Relaxed structures: GaAs0.1875Sb0.8125/AlAs on In0.375Ga0.625As(001)

Each layer is strained to the substrate's lattice, and an alloy is one quasirandom cell.

A superlattice of the two layers (Al24As29Ga24Sb19), relaxed in r2SCAN:
96
Lattice="8.2222 0 0 0 8.2222 0 0 0 35.1876" pbc="T T T"
Ga 8.215 4.111 0.747
Ga 0.08 0.002 0.813
Ga 4.118 4.083 0.783
Ga 4.027 0.029 0.854
As 2.033 0.031 2.314
Sb 6.185 0.02 2.34
Sb 2.037 4.094 2.33
Sb 6.186 4.079 2.379
Ga 2.052 6.27 3.76
Ga 1.976 1.967 3.861
Ga 6.165 6.185 3.894
Ga 6.275 2.02 3.995
As 0.053 2.004 5.424
Sb 4.084 2.016 5.425
Sb 0.041 6.191 5.408
Sb 4.067 6.208 5.414
Ga 0.028 4.009 6.856
Ga 4.1 4.113 6.945
Ga 0.083 0.072 6.969
Ga 4.009 0.001 7.061
As 2.027 0.014 8.496
Sb 6.178 0.014 8.505
Sb 2.041 4.099 8.5
Sb 6.193 4.095 8.499
Ga 2.052 1.958 9.988
Ga 2.04 6.266 9.974
Ga 6.164 2.04 10.11
Ga 6.178 6.182 10.089
Sb 0.038 2.016 11.633
Sb 4.066 2.013 11.632
Sb 0.038 6.213 11.635
Sb 4.071 6.208 11.641
Ga 0.026 4.114 13.15
Ga 4.079 4.094 13.176
Ga 0.089 0.004 13.287
Ga 4.013 0.02 13.311
Sb 6.181 4.085 14.729
As 2.034 0.031 14.789
Sb 6.179 0.019 14.787
Sb 2.036 4.102 14.775
Ga 2.051 6.269 16.227
Ga 1.968 1.979 16.323
Ga 6.164 6.151 16.3
Ga 6.271 2.063 16.394
Sb 4.101 2.043 17.848
Sb 0.017 6.178 17.844
As 0.024 2.041 17.864
Sb 4.089 6.182 17.851
Al 0.024 4.015 19.349
Al 8.221 0.092 19.374
Al 4.088 4.106 19.447
Al 4.116 0.007 19.476
As 2.031 0.018 20.805
As 6.194 0.019 20.807
As 2.03 4.092 20.808
As 6.191 4.093 20.765
Al 2.052 2.054 22.204
Al 6.171 2.065 22.19
Al 2.032 6.167 22.168
Al 6.192 6.159 22.156
As 4.115 6.164 23.524
As 4.114 2.058 23.566
As 8.219 2.058 23.577
As 8.22 6.164 23.569
Al 4.112 4.12 24.932
Al 4.114 8.214 24.929
Al 8.22 8.221 24.947
Al 0 4.113 24.95
As 2.06 4.114 26.319
As 6.163 4.114 26.319
As 2.06 8.219 26.319
As 6.163 8.219 26.32
Al 2.058 2.058 27.7
Al 6.165 2.056 27.697
Al 2.057 6.165 27.703
Al 6.166 6.166 27.701
As 4.114 2.059 29.08
As 8.22 2.059 29.081
As 4.114 6.164 29.08
As 8.22 6.164 29.079
Al 4.111 -0.001 30.453
Al 4.119 4.112 30.466
Al 8.215 4.114 30.47
Al 0.001 8.219 30.457
As 2.059 4.115 31.832
As 2.059 8.218 31.832
As 6.164 8.218 31.831
As 6.164 4.115 31.871
Al 6.166 2.034 33.225
Al 2.056 2.057 33.198
Al 2.067 6.165 33.217
Al 6.158 6.189 33.243
As 0.013 2.04 34.577
As 4.097 2.037 34.583
As 0.015 6.184 34.584
As 4.099 6.183 34.634
